Relaxed surfaces of PtSiP4 (P21/c)

Miller indices refer to the conventional cell with roughly a = 5.7 Å, b = 5.7 Å, c = 5.7 Å, beta = 90.1°. A slab's termination, or an adsorbate's site, needn't be the most stable one. Unless it was free, the lattice is the bulk crystal's, which may come from another functional.

A (100) slab (16 P, 4 Pt and 4 Si atoms), relaxed in r2SCAN with the first 12 atoms held:
24
Lattice="5.7483 0 0 0 5.7371 0 0 0 24.0365" pbc="T T F"
P 0.607 3.502 9.985
P 3.481 5.103 9.985
Pt 5.719 0 10.596
Pt 2.845 2.869 10.596
P 2.21 0.634 11.207
P 5.084 2.235 11.207
P 2.203 3.487 12.83
P 5.077 5.118 12.83
Si 2.831 0 13.456
Si 5.705 2.869 13.456
P 0.585 0.619 14.082
P 3.459 2.25 14.082
P 2.141 3.471 6.903
P 5.015 5.135 6.903
Si 0.004 3.023 7.849
Si 2.879 5.582 7.849
P 0.532 0.61 8.215
P 3.407 2.259 8.215
P 0.411 3.511 15.759
P 3.286 5.094 15.759
Pt 5.512 0.033 16.145
Pt 2.638 2.836 16.145
P 1.915 0.69 16.79
P 4.789 2.178 16.79

A (010) slab (16 P, 4 Pt and 4 Si atoms), relaxed in r2SCAN:
24
Lattice="5.7483 0 0 -0.0289 5.7197 0 0 0 24.0935" pbc="T T F"
P 0.575 5.037 6.999
P 2.207 2.128 7.109
Pt 2.769 5.706 7.84
Si 0.079 2.942 7.953
P 3.469 3.458 8.248
P 5.115 0.57 8.299
P 2.227 0.653 9.967
P 0.619 3.519 10.08
Pt 0.005 0.024 10.613
Si 2.9 2.898 10.577
P 3.486 5.136 11.216
P 5.115 2.244 11.278
P 2.241 2.244 12.815
P 0.612 5.136 12.878
Pt 2.879 0.024 13.48
Si 0.026 2.898 13.517
P 3.493 3.519 14.014
P 5.101 0.653 14.126
P 2.241 0.57 15.794
P 0.595 3.458 15.845
Si 2.954 2.942 16.14
Pt 5.643 5.706 16.254
P 5.081 2.128 16.984
P 3.449 5.037 17.094

A (001) slab (16 P, 4 Pt and 4 Si atoms), relaxed in r2SCAN:
24
Lattice="5.7198 0 0 0 5.7371 0 0 0 24.1076" pbc="T T F"
P 2.184 0.695 7.076
P 0.604 3.578 7.055
Pt 0.035 0.009 7.851
Si 2.7 2.841 7.957
P 5.082 2.28 8.284
P 3.463 5.15 8.27
P 0.552 5.062 9.978
P 2.16 2.223 10.066
Pt 5.647 2.836 10.616
Si 2.836 5.692 10.572
P 5.047 0.603 11.231
P 3.439 3.454 11.292
P 2.179 0.586 12.816
P 0.572 3.472 12.876
Si 2.782 2.823 13.535
Pt 5.691 5.704 13.492
P 3.458 5.091 14.042
P 5.066 2.193 14.129
P 2.155 2.281 15.838
P 0.536 5.148 15.823
Si 2.918 5.71 16.151
Pt 5.583 2.877 16.256
P 3.434 3.563 17.031
P 5.014 0.709 17.053

A (111) slab (32 P, 8 Pt and 8 Si atoms), relaxed in r2SCAN:
48
Lattice="8.1214 0 0 4.0324 7.0264 0 0 0 26.7329" pbc="T T F"
P 6.196 2.215 6.815
P 5.147 0.36 6.961
P 2.042 2.053 6.986
P 0.899 0.245 7.15
Pt 4.094 2.093 8.373
Pt 8.086 2.206 8.418
Si 9.933 5.894 8.624
Si 6.14 6.039 8.72
P 8.026 4.613 8.87
P 3.192 4.12 9.392
P 6.082 2.137 9.664
P 2.958 0.721 9.836
P 1.102 1.655 10.428
P 4.842 5.163 10.373
P 6.087 0.153 10.517
P 8.068 4.671 11.085
Si 6.073 3.447 11.682
Si 10.085 3.471 11.671
Pt 4.031 6.975 11.726
Pt 8.094 6.989 11.77
P 4.038 2.304 12.286
P 7.23 1.766 13.015
P 11.001 5.296 12.98
P 6.055 6.821 13.012
P 8.983 2.803 13.718
P 6.069 4.775 13.721
P 9.244 6.299 13.753
P 4.054 2.265 14.447
Pt 4.03 4.607 14.963
Pt 8.093 4.62 15.007
Si 2.018 1.123 15.051
Si 6.128 1.099 15.062
P 4.056 6.925 15.648
P 10.126 4.416 16.216
P 6.99 2.915 16.305
P 7.282 6.432 16.36
P 5.134 3.849 16.897
P 2.01 2.433 17.069
P 4.9 0.45 17.34
P 4.098 6.983 17.863
Si 5.984 5.557 18.013
Si 10.312 5.702 18.109
Pt 8.127 2.363 18.315
Pt 3.998 2.477 18.36
P 7.192 4.324 19.583
P 6.049 2.517 19.747
P 2.945 4.209 19.772
P 1.895 2.354 19.918
